Relaxed structures from a DFT study of an adlayer of Cp on Si-terminated CoSi2(111)

They can include metastable forms and reference structures, such as a clean host or a free molecule. Learned potentials proposed many of the starting structures, and made any amorphous part.

A slab (C20Co36H20Si72), relaxed in rev-vdW-DF2 with the first 54 atoms held:
148
Lattice="11.3475 0 0 -5.6737 9.8272 0 0 0 30" pbc="T T F"
Si 0 2.184 6
Si 3.783 2.184 6
Si 7.565 2.184 6
Si -1.891 5.46 6
Si 1.891 5.46 6
Si 5.674 5.46 6
Si -3.782 8.735 6
Si 0 8.735 6
Si 3.783 8.735 6
Co 1.891 1.092 6.772
Co 5.674 1.092 6.772
Co 9.456 1.092 6.772
Co 0 4.368 6.772
Co 3.783 4.368 6.772
Co 7.565 4.368 6.772
Co -1.891 7.643 6.772
Co 1.891 7.643 6.772
Co 5.674 7.643 6.772
Si 0 0 7.544
Si 3.783 0 7.544
Si 7.565 0 7.544
Si -1.891 3.276 7.544
Si 1.891 3.276 7.544
Si 5.674 3.276 7.544
Si -3.783 6.552 7.544
Si 0 6.552 7.544
Si 3.783 6.552 7.544
Si 1.891 1.092 9.088
Si 5.674 1.092 9.088
Si 9.456 1.092 9.088
Si 0 4.368 9.088
Si 3.783 4.368 9.088
Si 7.565 4.368 9.088
Si -1.891 7.643 9.088
Si 1.891 7.643 9.088
Si 5.674 7.643 9.088
Co 0 0 9.861
Co 3.783 0 9.861
Co 7.565 0 9.861
Co -1.891 3.276 9.861
Co 1.891 3.276 9.861
Co 5.674 3.276 9.861
Co -3.783 6.552 9.861
Co 0 6.552 9.861
Co 3.783 6.552 9.861
Si 0 2.184 10.633
Si 3.783 2.184 10.633
Si 7.565 2.184 10.633
Si -1.891 5.46 10.633
Si 1.891 5.46 10.633
Si 5.674 5.46 10.633
Si -3.782 8.735 10.633
Si 0 8.735 10.633
Si 3.783 8.735 10.633
Si 3.798 0.069 12.137
Si 0.054 6.52 12.144
Si 0.017 0.009 12.167
Si 7.614 0.022 12.157
Si -1.873 3.254 12.219
Si 1.901 3.268 12.186
Si 5.689 3.263 12.185
Si 3.797 6.53 12.179
Si 7.54 6.52 12.152
Co -3.773 8.743 12.92
Co 3.806 8.74 12.94
Co 0.05 8.777 12.869
Co 0.035 2.155 13.042
Co 3.789 2.199 12.968
Co 7.557 2.159 13.042
Co -1.883 5.482 13.005
Co 1.888 5.46 13.024
Co 5.688 5.456 13.023
Si -1.843 7.71 13.269
Si 1.902 7.672 13.596
Si 5.68 7.659 13.627
Si 5.644 1.059 13.747
Si 9.466 1.077 13.696
Si 0.006 4.342 13.695
Si 7.562 4.343 13.685
Si 3.782 4.36 13.683
Si 1.933 1.054 13.761
Si -0.046 8.609 15.172
Si -3.818 8.658 15.245
Si 3.795 2.117 15.265
Si -1.911 5.136 15.314
Si 3.777 8.594 15.268
Si 0.139 1.98 15.399
Si 7.444 1.955 15.392
Si 1.885 5.348 15.399
Si 5.663 5.339 15.395
Co -1.958 7.314 15.352
Co 1.832 7.562 15.83
Co 3.774 4.251 15.945
Co 5.685 7.537 15.881
Co 9.48 0.938 15.974
Co 0.002 4.199 15.984
Co 7.524 4.163 15.977
Co 5.423 0.805 16.175
Co 2.148 0.891 16.197
Si 9.445 3.097 16.641
Si 7.613 6.43 16.62
Si -0.126 6.481 16.563
Si 3.756 6.488 16.713
Si -1.918 9.155 16.745
Si 1.9 9.682 16.734
Si 1.893 3.189 16.792
Si 5.625 3.153 16.758
Si 5.677 9.668 16.771
C 5.599 0.844 18.21
C 2.067 1.064 18.224
C -1.925 8.013 18.318
C -3.109 6.992 18.407
C -0.665 7.089 18.373
C 0.782 0.304 18.552
C 6.984 0.29 18.569
C 5.622 2.334 18.55
C 1.823 2.527 18.633
H 2.384 6.386 18.718
C 3.475 6.557 18.673
H 4.817 0.331 18.78
H 2.938 0.659 18.755
H 0.207 7.577 18.831
H -3.996 7.398 18.914
H 3.55 8.812 19.007
H -4.736 9.157 19.034
H 4.725 2.671 19.089
C -2.501 5.843 19.13
C -1.154 5.902 19.121
H 2.633 2.994 19.214
H 4.17 4.461 19.182
H 1.301 9.183 19.154
C -0.027 1.263 19.327
C 7.657 1.417 19.258
C 0.525 2.495 19.346
C 6.899 2.534 19.267
C 3.934 7.831 19.278
H -1.941 8.589 19.266
C 4.276 5.523 19.368
H -0.484 5.158 19.546
H 8.258 5.039 19.565
H 8.641 1.347 19.71
H 7.185 3.481 19.72
H 10.391 0.988 19.818
H 0.09 3.355 19.853
C 5.133 6.127 20.239
C 4.915 7.56 20.188
H 5.451 8.292 20.792
H 5.858 5.627 20.882

A slab (C20Co36H20Si72), relaxed in rev-vdW-DF2 with the first 54 atoms held:
148
Lattice="11.3475 0 0 -5.6737 9.8272 0 0 0 30" pbc="T T F"
Si 0 2.184 6
Si 3.783 2.184 6
Si 7.565 2.184 6
Si -1.891 5.46 6
Si 1.891 5.46 6
Si 5.674 5.46 6
Si -3.782 8.735 6
Si 0 8.735 6
Si 3.783 8.735 6
Co 1.891 1.092 6.772
Co 5.674 1.092 6.772
Co 9.456 1.092 6.772
Co 0 4.368 6.772
Co 3.783 4.368 6.772
Co 7.565 4.368 6.772
Co -1.891 7.643 6.772
Co 1.891 7.643 6.772
Co 5.674 7.643 6.772
Si 0 0 7.544
Si 3.783 0 7.544
Si 7.565 0 7.544
Si -1.891 3.276 7.544
Si 1.891 3.276 7.544
Si 5.674 3.276 7.544
Si -3.783 6.552 7.544
Si 0 6.552 7.544
Si 3.783 6.552 7.544
Si 1.891 1.092 9.088
Si 5.674 1.092 9.088
Si 9.456 1.092 9.088
Si 0 4.368 9.088
Si 3.783 4.368 9.088
Si 7.565 4.368 9.088
Si -1.891 7.643 9.088
Si 1.891 7.643 9.088
Si 5.674 7.643 9.088
Co 0 0 9.861
Co 3.783 0 9.861
Co 7.565 0 9.861
Co -1.891 3.276 9.861
Co 1.891 3.276 9.861
Co 5.674 3.276 9.861
Co -3.783 6.552 9.861
Co 0 6.552 9.861
Co 3.783 6.552 9.861
Si 0 2.184 10.633
Si 3.783 2.184 10.633
Si 7.565 2.184 10.633
Si -1.891 5.46 10.633
Si 1.891 5.46 10.633
Si 5.674 5.46 10.633
Si -3.782 8.735 10.633
Si 0 8.735 10.633
Si 3.783 8.735 10.633
Si 3.799 0.067 12.138
Si 0.057 6.526 12.148
Si 7.541 6.525 12.149
Si 0.004 0.013 12.166
Si 7.602 0.016 12.164
Si -1.873 3.257 12.217
Si 1.899 3.265 12.183
Si 5.691 3.267 12.183
Si 3.799 6.537 12.179
Co 3.8 8.739 12.947
Co -3.787 8.756 12.906
Co 0.039 8.765 12.897
Co 0.029 2.157 13.041
Co 3.789 2.196 12.962
Co 7.559 2.165 13.032
Co -1.876 5.484 12.996
Co 1.892 5.459 13.012
Co 5.696 5.461 13.015
Si -1.873 7.709 13.268
Si 1.904 7.664 13.625
Si 5.681 7.662 13.641
Si 5.649 1.069 13.745
Si 9.46 1.079 13.698
Si 0.012 4.345 13.69
Si 7.57 4.35 13.684
Si 3.79 4.364 13.653
Si 1.929 1.06 13.757
Si -3.788 8.664 15.225
Si 0.011 8.67 15.219
Si 3.776 2.133 15.258
Si -1.871 5.177 15.307
Si 3.784 8.633 15.28
Si 0.126 1.999 15.395
Si 7.444 2.013 15.385
Si 1.908 5.379 15.385
Si 5.682 5.396 15.387
Co -1.888 7.358 15.361
Co 3.799 4.274 15.9
Co 1.868 7.58 15.877
Co 5.696 7.595 15.901
Co 9.442 0.981 15.981
Co 0.033 4.218 15.982
Co 7.559 4.237 15.971
Co 2.127 0.878 16.192
Co 5.432 0.907 16.169
Si 9.457 3.144 16.64
Si -3.695 6.505 16.599
Si -0.082 6.486 16.597
Si 1.932 3.2 16.745
Si 5.661 3.216 16.743
Si 3.784 6.504 16.722
Si -1.88 9.219 16.732
Si 1.883 9.71 16.759
Si 5.641 9.728 16.785
C 1.996 0.991 18.226
C 5.502 1.092 18.198
C -1.86 8.082 18.303
C -3.107 7.147 18.381
C -0.669 7.074 18.393
C 6.799 0.363 18.546
C 0.628 0.396 18.588
C 1.931 2.487 18.575
C 5.71 2.563 18.584
H 4.641 0.677 18.734
H 2.982 5.414 18.729
C 3.688 6.264 18.686
H 2.798 0.498 18.787
H -3.987 7.634 18.816
H 0.218 7.501 18.88
H 5.672 5.173 18.958
H 2.811 2.877 19.11
H 0.96 9.248 19.086
H 4.885 3.019 19.153
C -1.257 5.941 19.158
C -2.604 5.99 19.162
H -1.847 8.664 19.247
H -5.012 9.284 19.163
C 7.6 1.359 19.283
C -0.074 1.497 19.284
C 0.647 2.639 19.291
C 7.015 2.576 19.288
C 5.026 5.99 19.269
H 2.25 7.919 19.266
C 3.222 7.466 19.415
H -0.656 5.162 19.621
H 8.088 5.258 19.628
H 10.298 1.388 19.747
H 8.549 1.116 19.751
H 7.438 3.459 19.765
H 0.331 3.57 19.759
C 5.308 6.949 20.198
C 4.188 7.867 20.288
H 6.224 7.023 20.786
H 4.135 8.726 20.957

A slab (C25Co36H25Si72), relaxed in rev-vdW-DF2 with the first 54 atoms held:
158
Lattice="11.3475 0 0 -5.6737 9.8272 0 0 0 30" pbc="T T F"
Si 0 2.184 6
Si 3.783 2.184 6
Si 7.565 2.184 6
Si -1.891 5.46 6
Si 1.891 5.46 6
Si 5.674 5.46 6
Si -3.782 8.735 6
Si 0 8.735 6
Si 3.783 8.735 6
Co 1.891 1.092 6.772
Co 5.674 1.092 6.772
Co 9.456 1.092 6.772
Co 0 4.368 6.772
Co 3.783 4.368 6.772
Co 7.565 4.368 6.772
Co -1.891 7.643 6.772
Co 1.891 7.643 6.772
Co 5.674 7.643 6.772
Si 0 0 7.544
Si 3.783 0 7.544
Si 7.565 0 7.544
Si -1.891 3.276 7.544
Si 1.891 3.276 7.544
Si 5.674 3.276 7.544
Si -3.783 6.552 7.544
Si 0 6.552 7.544
Si 3.783 6.552 7.544
Si 1.891 1.092 9.088
Si 5.674 1.092 9.088
Si 9.456 1.092 9.088
Si 0 4.368 9.088
Si 3.783 4.368 9.088
Si 7.565 4.368 9.088
Si -1.891 7.643 9.088
Si 1.891 7.643 9.088
Si 5.674 7.643 9.088
Co 0 0 9.861
Co 3.783 0 9.861
Co 7.565 0 9.861
Co -1.891 3.276 9.861
Co 1.891 3.276 9.861
Co 5.674 3.276 9.861
Co -3.783 6.552 9.861
Co 0 6.552 9.861
Co 3.783 6.552 9.861
Si 0 2.184 10.633
Si 3.783 2.184 10.633
Si 7.565 2.184 10.633
Si -1.891 5.46 10.633
Si 1.891 5.46 10.633
Si 5.674 5.46 10.633
Si -3.782 8.735 10.633
Si 0 8.735 10.633
Si 3.783 8.735 10.633
Si -1.875 3.267 12.174
Si 1.895 3.28 12.184
Si 5.69 3.267 12.172
Si 0.007 6.545 12.169
Si -3.771 6.556 12.169
Si 3.793 6.554 12.177
Si -5.659 9.815 12.188
Si -1.875 9.81 12.191
Si 1.887 9.811 12.187
Co 3.791 2.173 12.94
Co 7.586 2.171 12.946
Co -1.879 5.469 12.922
Co 5.69 5.464 12.925
Co 3.776 8.731 12.945
Co 0.002 2.173 12.97
Co 1.896 5.495 12.958
Co -3.762 8.714 12.983
Co 0.009 8.693 12.999
Si 3.788 4.353 13.645
Si 1.901 1.091 13.688
Si 5.676 1.094 13.673
Si 9.465 1.101 13.737
Si 0.009 4.356 13.681
Si 7.571 4.358 13.665
Si 5.682 7.642 13.703
Si -1.893 7.64 13.762
Si 1.899 7.648 13.787
Si -1.895 5.436 15.153
Si 1.904 5.41 15.23
Si 5.649 5.365 15.193
Si 3.799 8.753 15.192
Si 0.007 2.209 15.324
Si 3.774 2.17 15.34
Si 7.515 2.265 15.257
Si -3.755 8.773 15.297
Si -0.069 8.763 15.283
Co 5.672 1.094 15.945
Co 3.762 4.356 15.921
Co 1.887 1.096 15.96
Co -0.008 4.415 16.002
Co 7.554 4.409 16.008
Co 5.644 7.608 16.031
Co 9.412 1.079 16.083
Co -1.889 7.62 16.236
Co 1.928 7.66 16.268
Si 7.51 6.54 16.425
Si 7.509 0.08 16.52
Si 0.048 6.53 16.493
Si 3.83 6.452 16.515
Si 9.453 3.236 16.641
Si 0.061 0.03 16.68
Si 1.883 3.282 16.844
Si 5.642 3.283 16.835
Si 3.785 0.061 16.927
C 8.173 5.298 17.941
C 9.032 0.089 18.033
C -0.674 5.281 17.985
C -2.651 6.76 18.037
C 4.6 7.74 18.02
C -1.185 6.745 18.065
C 3.058 7.451 18.089
C 2.327 8.733 18.091
C -1.937 4.401 18.158
C 4.744 9.262 18.229
H 0.111 5.089 18.72
H 7.373 5.119 18.663
H -3.158 7.442 18.728
H 8.813 0.859 18.782
C 1.754 3.146 18.823
C 5.581 3.256 18.836
H 2.708 6.703 18.811
H 5.166 7.157 18.756
H -0.702 7.419 18.779
H 1.521 8.803 18.828
C 3.701 0.166 18.947
H 2.511 2.347 18.918
H 4.561 2.833 18.88
H 3.896 1.253 18.966
H -0.103 1.83 18.975
H 1.441 0.171 19.116
H 6.81 1.376 19.076
H -1.967 3.953 19.164
H 5.133 9.473 19.242
C 0.485 2.637 19.407
C 6.585 2.365 19.462
C -3.293 9.676 19.548
H 3.056 4.819 19.648
H 4.982 5.34 19.555
C 2.135 4.255 19.738
C 5.613 4.467 19.699
H 0.068 9.484 19.839
C -1.01 9.367 19.893
C 7.135 2.98 20.546
C 0.197 3.336 20.541
C 1.223 4.34 20.749
C 6.512 4.28 20.709
C -3.116 8.945 20.685
C -1.695 8.762 20.906
H 7.905 2.568 21.199
H -0.667 3.183 21.188
H -3.907 8.563 21.332
H 6.748 4.996 21.497
H 1.258 5.038 21.587
H -1.252 8.242 21.756

A slab (C25Co36H25Si72), relaxed in rev-vdW-DF2 with the first 54 atoms held:
158
Lattice="11.3475 0 0 -5.6737 9.8272 0 0 0 30" pbc="T T F"
Si 0 2.184 6
Si 3.783 2.184 6
Si 7.565 2.184 6
Si -1.891 5.46 6
Si 1.891 5.46 6
Si 5.674 5.46 6
Si -3.782 8.735 6
Si 0 8.735 6
Si 3.783 8.735 6
Co 1.891 1.092 6.772
Co 5.674 1.092 6.772
Co 9.456 1.092 6.772
Co 0 4.368 6.772
Co 3.783 4.368 6.772
Co 7.565 4.368 6.772
Co -1.891 7.643 6.772
Co 1.891 7.643 6.772
Co 5.674 7.643 6.772
Si 0 0 7.544
Si 3.783 0 7.544
Si 7.565 0 7.544
Si -1.891 3.276 7.544
Si 1.891 3.276 7.544
Si 5.674 3.276 7.544
Si -3.783 6.552 7.544
Si 0 6.552 7.544
Si 3.783 6.552 7.544
Si 1.891 1.092 9.088
Si 5.674 1.092 9.088
Si 9.456 1.092 9.088
Si 0 4.368 9.088
Si 3.783 4.368 9.088
Si 7.565 4.368 9.088
Si -1.891 7.643 9.088
Si 1.891 7.643 9.088
Si 5.674 7.643 9.088
Co 0 0 9.861
Co 3.783 0 9.861
Co 7.565 0 9.861
Co -1.891 3.276 9.861
Co 1.891 3.276 9.861
Co 5.674 3.276 9.861
Co -3.783 6.552 9.861
Co 0 6.552 9.861
Co 3.783 6.552 9.861
Si 0 2.184 10.633
Si 3.783 2.184 10.633
Si 7.565 2.184 10.633
Si -1.891 5.46 10.633
Si 1.891 5.46 10.633
Si 5.674 5.46 10.633
Si -3.782 8.735 10.633
Si 0 8.735 10.633
Si 3.783 8.735 10.633
Si -1.894 3.28 12.145
Si -0.006 6.559 12.126
Si -5.649 9.811 12.145
Si 1.968 3.211 12.159
Si 5.664 3.286 12.207
Si 3.878 6.508 12.162
Si -3.776 6.567 12.192
Si -1.902 9.808 12.199
Si 1.887 9.814 12.152
Co 1.958 5.423 12.837
Co 0.024 2.157 12.878
Co 3.83 8.704 12.901
Co 7.594 2.159 13.014
Co -1.843 5.482 13.046
Co -3.824 8.752 13.027
Co 0 8.678 13.082
Co 3.803 2.155 13.159
Co 5.709 5.477 13.206
Si 0.075 4.34 13.404
Si 1.95 7.588 13.423
Si 9.489 1.061 13.546
Si 5.709 1.056 13.599
Si 7.613 4.343 13.597
Si 3.74 4.386 13.727
Si 1.822 1.136 13.783
Si -1.965 7.681 13.773
Si 5.607 7.692 13.825
Si 1.575 5.653 15.1
Si -0.318 2.373 15.17
Si 3.527 8.843 15.2
Si -2.253 5.666 15.333
Si -4.062 8.914 15.292
Si 7.185 2.382 15.384
Si -0.432 8.911 15.398
Si 3.314 2.435 15.465
Co -0.406 4.566 15.518
Si 5.202 5.715 15.469
Co 1.51 7.927 15.535
Co 5.231 1.308 15.77
Co 9.089 1.253 15.77
Co 7.146 4.626 15.785
Co 3.356 4.609 15.979
Co 1.443 1.301 16.169
Co -2.236 7.763 16.203
Co 5.314 7.867 16.39
Si 10.903 0.272 16.537
Si 9.141 3.47 16.617
Si -0.147 6.635 16.615
Si 7.228 6.694 16.6
Si 3.438 0.237 16.685
Si 7.205 0.161 16.701
Si 5.325 3.459 16.702
Si 1.363 3.652 16.711
Si 3.164 6.822 16.749
C 1.088 0.313 18.094
C 0.794 6.093 18.226
C 6.423 7.686 18.215
C -3.387 7.934 18.154
C 5.709 8.982 18.181
C -3.204 9.467 18.263
H 4.22 4.467 18.5
C 1.025 4.579 18.458
C 2.202 6.697 18.49
H -0.831 8.95 18.511
H 8.048 3.026 18.642
C 9.091 3.413 18.576
C 4.959 3.638 18.604
C 6.838 0.215 18.655
H 6.466 1.263 18.651
H 0.9 1.096 18.839
H 3.442 1.967 18.849
H 0.115 4.056 18.758
H 2.181 7.746 18.81
H 6.06 6.945 18.938
H -2.843 7.39 18.934
H 4.887 9.087 18.903
H 10.195 1.479 19.006
H -2.716 5.572 19.118
H 0.167 6.416 19.078
C 0.05 9.164 19.106
H -2.755 9.722 19.239
C -1.39 2.48 19.347
C 4.297 2.49 19.27
C -2.209 4.655 19.394
H 6.683 4.88 19.412
C 2.06 4.598 19.522
C 2.726 5.776 19.534
C 6.008 4.046 19.568
C 7.818 0.1 19.776
H 8.734 0.67 19.852
H 2.281 3.749 20.168
H 3.561 6.02 20.195
C 0.323 8.66 20.339
C 4.896 2.26 20.47
C -0.997 3.067 20.511
C -1.505 4.428 20.537
C 5.964 3.227 20.656
C 1.621 9.147 20.762
H -0.314 7.987 20.915
H 4.643 1.468 21.175
H -0.375 2.615 21.283
H -1.325 5.148 21.336
H 6.626 3.275 21.52
H 2.095 8.925 21.719

A slab (C25Co36H25Si72), relaxed in rev-vdW-DF2 with the first 54 atoms held:
158
Lattice="11.3475 0 0 -5.6737 9.8272 0 0 0 30" pbc="T T F"
Si 0 2.184 6
Si 3.783 2.184 6
Si 7.565 2.184 6
Si -1.891 5.46 6
Si 1.891 5.46 6
Si 5.674 5.46 6
Si -3.782 8.735 6
Si 0 8.735 6
Si 3.783 8.735 6
Co 1.891 1.092 6.772
Co 5.674 1.092 6.772
Co 9.456 1.092 6.772
Co 0 4.368 6.772
Co 3.783 4.368 6.772
Co 7.565 4.368 6.772
Co -1.891 7.643 6.772
Co 1.891 7.643 6.772
Co 5.674 7.643 6.772
Si 0 0 7.544
Si 3.783 0 7.544
Si 7.565 0 7.544
Si -1.891 3.276 7.544
Si 1.891 3.276 7.544
Si 5.674 3.276 7.544
Si -3.783 6.552 7.544
Si 0 6.552 7.544
Si 3.783 6.552 7.544
Si 1.891 1.092 9.088
Si 5.674 1.092 9.088
Si 9.456 1.092 9.088
Si 0 4.368 9.088
Si 3.783 4.368 9.088
Si 7.565 4.368 9.088
Si -1.891 7.643 9.088
Si 1.891 7.643 9.088
Si 5.674 7.643 9.088
Co 0 0 9.861
Co 3.783 0 9.861
Co 7.565 0 9.861
Co -1.891 3.276 9.861
Co 1.891 3.276 9.861
Co 5.674 3.276 9.861
Co -3.783 6.552 9.861
Co 0 6.552 9.861
Co 3.783 6.552 9.861
Si 0 2.184 10.633
Si 3.783 2.184 10.633
Si 7.565 2.184 10.633
Si -1.891 5.46 10.633
Si 1.891 5.46 10.633
Si 5.674 5.46 10.633
Si -3.782 8.735 10.633
Si 0 8.735 10.633
Si 3.783 8.735 10.633
Si 7.575 0.011 12.186
Si -1.884 3.27 12.169
Si 1.887 3.269 12.184
Si 5.696 3.268 12.191
Si 0.014 6.539 12.174
Si 3.797 6.544 12.188
Si 7.565 6.538 12.169
Si -1.876 9.816 12.172
Si 5.675 9.815 12.177
Co 3.795 2.18 12.939
Co -1.896 5.441 12.922
Co -3.779 8.719 12.925
Co 0.021 8.72 12.945
Co 3.779 8.741 12.946
Co -0.03 2.16 12.96
Co 7.604 2.195 13
Co 1.898 5.461 12.972
Co 5.699 5.451 12.98
Si 1.905 1.093 13.646
Si 5.671 1.086 13.674
Si 0.011 4.364 13.684
Si 3.786 4.358 13.686
Si -1.881 7.64 13.663
Si 1.886 7.629 13.74
Si 5.677 7.637 13.699
Si 9.453 1.082 13.789
Si 7.563 4.369 13.761
Si 0.044 2.198 15.232
Si -1.878 5.469 15.153
Si 3.768 8.711 15.192
Si -3.713 8.806 15.194
Si 3.79 2.195 15.337
Si 7.503 2.223 15.285
Si 1.865 5.437 15.327
Si 5.647 5.416 15.293
Si -0.094 8.731 15.254
Co 1.888 1.119 15.924
Co 5.668 1.082 15.945
Co -0.052 4.346 16.007
Co 3.767 4.365 15.957
Co -1.933 7.627 16.002
Co 5.685 7.685 16.024
Co 1.878 7.685 16.089
Co 7.577 4.375 16.234
Co 9.455 1.049 16.272
Si -3.805 6.604 16.417
Si 0.106 0.007 16.506
Si 7.461 0.005 16.535
Si -1.858 3.244 16.502
Si 0.028 6.569 16.646
Si 3.788 6.477 16.679
Si 3.76 0.02 16.831
Si 5.613 3.238 16.906
Si 1.875 3.277 16.861
C -2.402 6.653 17.937
C -1.151 4.488 17.995
C 7.934 5.474 18.035
C 2.552 8.507 18.038
C 5.057 8.513 18.011
C 8.738 0.164 18.096
C 10.215 0.168 18.086
C 8.671 4.207 18.073
C -1.012 6.021 18.156
C 3.81 7.632 18.228
H -0.593 3.907 18.734
H 7.087 5.579 18.721
H -2.648 7.437 18.655
H 5.848 8.308 18.74
C 3.711 0.045 18.823
H 8.283 0.828 18.838
H 10.69 0.842 18.809
C 1.915 3.493 18.843
H 8.319 3.452 18.784
H 1.784 8.308 18.794
H 3.723 1.147 18.905
H 4.542 2.606 18.883
C 5.459 3.22 18.91
H 2.232 5.748 18.883
H 2.969 3.186 18.959
H 4.508 5.259 19.213
H -0.64 6.272 19.161
H 3.826 7.192 19.242
H 0.224 9.438 19.238
C 1.79 4.879 19.364
H -4.16 9.621 19.35
C -0.807 9.284 19.541
C 5.197 4.512 19.594
C -3.132 9.38 19.597
H 6.753 1.515 19.682
H 1.038 1.61 19.785
C 6.421 2.539 19.814
C 1.112 2.691 19.807
C 1.05 4.87 20.509
C -1.25 8.566 20.612
C 5.933 4.576 20.74
C -2.699 8.638 20.656
C 0.634 3.51 20.788
C 6.689 3.345 20.881
H 0.801 5.738 21.119
H -0.631 8.023 21.327
H 5.953 5.408 21.444
H -3.329 8.155 21.404
H 7.343 3.102 21.718
H 0.044 3.198 21.65

A slab (C25Co36H25Si72), relaxed in rev-vdW-DF2 with the first 54 atoms held:
158
Lattice="11.3475 0 0 -5.6737 9.8272 0 0 0 30" pbc="T T F"
Si 0 2.184 6
Si 3.783 2.184 6
Si 7.565 2.184 6
Si -1.891 5.46 6
Si 1.891 5.46 6
Si 5.674 5.46 6
Si -3.782 8.735 6
Si 0 8.735 6
Si 3.783 8.735 6
Co 1.891 1.092 6.772
Co 5.674 1.092 6.772
Co 9.456 1.092 6.772
Co 0 4.368 6.772
Co 3.783 4.368 6.772
Co 7.565 4.368 6.772
Co -1.891 7.643 6.772
Co 1.891 7.643 6.772
Co 5.674 7.643 6.772
Si 0 0 7.544
Si 3.783 0 7.544
Si 7.565 0 7.544
Si -1.891 3.276 7.544
Si 1.891 3.276 7.544
Si 5.674 3.276 7.544
Si -3.783 6.552 7.544
Si 0 6.552 7.544
Si 3.783 6.552 7.544
Si 1.891 1.092 9.088
Si 5.674 1.092 9.088
Si 9.456 1.092 9.088
Si 0 4.368 9.088
Si 3.783 4.368 9.088
Si 7.565 4.368 9.088
Si -1.891 7.643 9.088
Si 1.891 7.643 9.088
Si 5.674 7.643 9.088
Co 0 0 9.861
Co 3.783 0 9.861
Co 7.565 0 9.861
Co -1.891 3.276 9.861
Co 1.891 3.276 9.861
Co 5.674 3.276 9.861
Co -3.783 6.552 9.861
Co 0 6.552 9.861
Co 3.783 6.552 9.861
Si 0 2.184 10.633
Si 3.783 2.184 10.633
Si 7.565 2.184 10.633
Si -1.891 5.46 10.633
Si 1.891 5.46 10.633
Si 5.674 5.46 10.633
Si -3.782 8.735 10.633
Si 0 8.735 10.633
Si 3.783 8.735 10.633
Si 7.576 0.012 12.187
Si -1.883 3.272 12.169
Si 1.888 3.27 12.184
Si 5.696 3.27 12.191
Si 0.015 6.542 12.174
Si 3.8 6.545 12.188
Si 7.566 6.539 12.169
Si -1.876 9.818 12.172
Si 5.676 9.816 12.177
Co 3.796 2.182 12.94
Co -1.895 5.444 12.922
Co -3.779 8.719 12.925
Co 0.021 8.723 12.946
Co 3.782 8.742 12.946
Co -0.029 2.162 12.958
Co 7.605 2.197 12.999
Co 1.9 5.463 12.97
Co 5.701 5.452 12.982
Si 1.906 1.094 13.645
Si 5.672 1.089 13.674
Si 0.013 4.366 13.681
Si 3.787 4.36 13.687
Si -1.88 7.643 13.665
Si 1.887 7.631 13.737
Si 5.678 7.637 13.703
Si 9.455 1.083 13.787
Si 7.566 4.371 13.762
Si 0.047 2.198 15.23
Si -1.875 5.474 15.153
Si 3.773 8.712 15.192
Si -3.715 8.804 15.193
Si 3.789 2.198 15.34
Si 7.505 2.228 15.283
Si 1.871 5.441 15.324
Si 5.653 5.417 15.296
Si -0.097 8.737 15.257
Co 1.889 1.116 15.921
Co 5.67 1.091 15.946
Co -0.047 4.35 16.003
Co 3.774 4.369 15.959
Co -1.933 7.632 16.007
Co 5.688 7.686 16.03
Co 1.879 7.688 16.084
Co 7.584 4.377 16.236
Co 9.458 1.052 16.269
Si -3.802 6.605 16.424
Si 0.108 0.008 16.514
Si 7.466 0.008 16.521
Si -1.851 3.245 16.494
Si 0.031 6.574 16.642
Si 3.786 6.483 16.68
Si 3.758 0.023 16.834
Si 1.88 3.28 16.845
Si 5.619 3.242 16.925
C -2.396 6.652 17.941
C -1.133 4.494 17.986
C 7.946 5.468 18.037
C 2.547 8.511 18.034
C 5.053 8.524 18.019
C 8.73 0.168 18.092
C 10.206 0.177 18.088
C 8.692 4.205 18.066
C -1.001 6.027 18.157
C 3.807 7.638 18.229
H -0.574 3.91 18.722
H 7.101 5.566 18.727
H -2.641 7.434 18.662
C 3.746 0.086 18.833
H 8.267 0.831 18.83
H 10.678 0.854 18.81
H 8.348 3.45 18.779
C 1.932 3.464 18.824
H 1.772 8.314 18.784
H 5.842 8.325 18.754
H 3.615 1.182 18.88
H 3.001 3.204 18.921
C 5.485 3.258 18.944
H 4.634 2.555 18.959
H 2.152 5.73 18.963
H 4.366 5.221 19.128
H 0.312 9.761 19.086
H -0.628 6.278 19.163
H 3.821 7.196 19.242
C 1.744 4.822 19.401
H -4.042 9.414 19.539
C -0.663 9.475 19.467
C 5.11 4.559 19.554
H 1.127 1.508 19.663
C 1.159 2.589 19.745
C -2.973 9.293 19.69
H 6.932 1.726 19.824
C 6.504 2.722 19.886
C 0.997 4.731 20.536
C -0.936 8.697 20.552
C 5.833 4.757 20.693
C -2.376 8.602 20.705
C 0.635 3.343 20.753
C 6.692 3.608 20.905
H 0.702 5.561 21.179
H -0.204 8.229 21.21
H 5.776 5.628 21.346
H -2.889 8.048 21.491
H 0.048 2.972 21.594
H 7.363 3.473 21.754
